Relaxed structures from a DFT study of interstitial H in amorphous In-Sn-Zn oxide (In:Sn:Zn = 3:1:2)

They can include metastable forms and reference structures, such as a clean host or a free molecule. Learned potentials proposed many of the starting structures, and made any amorphous part.

A periodic cell (In30O85Sn10Zn20), relaxed in r2SCAN:
145
Lattice="12.2943 0 0 0 12.2943 0 0 0 12.2943" pbc="T T T"
O 6.951 10.733 0.018
O 10.918 1.295 0.168
In 10.941 5.146 0.312
O 0.797 5.022 0.641
In 4.924 6.477 0.691
O 8.935 8.382 0.738
O 8.177 1.884 0.814
In 3.479 12.241 0.833
O 3.402 2.748 0.923
O 5.667 4.57 0.924
In 5.475 9.553 0.868
O 3.348 10.038 0.869
Zn 8.819 10.417 0.872
Zn 1.559 3.244 1.108
O 11.025 10.374 1.146
In 7.773 3.991 1.158
In 11.018 8.316 1.198
Zn 1.554 6.656 1.377
O 10.08 3.757 1.671
O 5.038 0.822 1.831
Zn 6.931 1 1.866
O 6.059 7.845 1.901
O 3.383 6.765 1.973
O 0.769 8.392 2.012
O 10.969 6.438 2.084
Zn 7.991 7.504 2.115
In 10.836 1.898 2.198
In 4.673 3.077 2.522
O 8.042 5.596 2.574
O 11.998 0.226 2.653
O 8.961 11.169 2.695
O 0.623 2.777 2.751
O 6.736 2.998 2.768
In 2.179 9.741 2.795
O 5.452 10.386 2.898
O 2.68 11.785 2.851
Zn 9.869 5.087 3.09
In 11.077 10.76 3.266
O 1.393 6.056 3.496
In 1.387 0.944 3.678
O 6.777 0.536 3.828
O 3.782 4.464 3.847
O 10.538 8.732 3.753
In 4.69 12.19 3.751
O 9.629 1.614 3.917
In 12.012 7.226 3.927
O 3.44 1.803 4.035
Zn 0.782 4.275 3.997
Sn 3.316 6.479 3.986
O 7.734 7.828 4.085
O 3.378 8.62 4.064
In 5.799 8.728 4.071
O 11.302 5.148 4.419
O 0.658 10.328 4.356
Sn 8.323 11.788 4.467
In 7.556 2.447 4.611
In 7.263 5.819 4.592
O 5.31 6.629 4.553
O 8.629 4.231 4.921
O 10.232 11.475 5.188
In 9.096 8.638 5.432
O 7.54 10.259 5.415
O 0.318 1.059 5.505
O 5.712 2.931 5.474
Sn 3.681 3.266 5.511
O 4.14 11.444 5.591
Sn 10.57 1.151 5.693
O 1.726 4.009 5.708
Zn 3.489 9.471 5.818
O 0.406 7.717 5.885
O 8.345 1.024 6.047
O 2.97 6.642 6.009
Sn 10.25 4.787 6.079
O 9.444 6.604 6.106
O 5.246 8.825 6.242
Sn 0.296 9.701 6.215
O 10.94 2.969 6.468
Zn 0.893 2.568 6.673
O 10.645 9.178 6.744
O 6.812 5.666 6.751
In 4.894 6.675 6.811
O 2.928 1.881 6.865
Zn 1.396 5.928 6.897
O 2.205 10.268 6.982
Zn 6.204 3.817 7.134
O 4.291 4.407 7.157
Sn 3.293 12.258 7.178
O 7.847 8.313 7.262
O 11.805 5.416 7.364
In 6.64 9.978 7.361
Zn 10.122 10.819 7.644
O 10.374 0.598 7.669
Zn 11.345 7.414 7.727
O 12.134 11.003 7.781
Sn 8.363 6.525 7.926
O 9.188 4.54 7.968
In 8.392 1.059 8.232
O 8.332 11.091 8.327
O 4.933 12.203 8.301
Zn 12.172 0.632 8.435
O 6.918 2.591 8.392
O 0.476 2.553 8.548
Zn 3.109 3.929 8.575
In 11.092 3.832 8.715
O 0.55 8.233 8.697
O 4.862 7.215 8.778
O 2.135 12.242 8.869
O 2.077 5.516 8.958
O 9.956 7.046 9.058
In 1.295 10.175 9.091
O 6.005 10.016 9.4
In 5.537 1.438 9.696
O 7.411 6.037 9.67
O 9.442 2.437 9.831
O 3.642 2.563 9.838
In 7.906 3.987 9.941
Zn 4.365 10.905 9.854
Zn 6.196 7.963 9.96
O 3.052 9.505 10.026
O 7.371 0.43 10.14
In 3.314 7.258 10.072
O 0.051 0.62 10.342
O 7.951 8.692 10.373
Sn 7.722 10.673 10.368
Sn 2.156 1.148 10.54
Zn 12.279 7.958 10.49
O 11.598 4.327 10.694
In 1.418 5.027 10.909
O 4.08 0.222 11.032
O 6.32 3 10.967
In 9.036 7.104 11.008
Zn 11.82 2.388 11.119
O 0.43 9.942 11.069
O 9.446 11.323 11.326
O 1.45 2.862 11.389
O 3.578 5.437 11.354
O 1.684 7.349 11.443
In 9.008 1.098 11.45
O 4.989 8.004 11.568
In 4.49 3.629 11.654
O 11.061 7.143 11.694
O 8.818 5.043 11.811
Zn 2.152 9.317 11.848
In 11.903 11.658 12.046
O 1.64 0.187 12.292
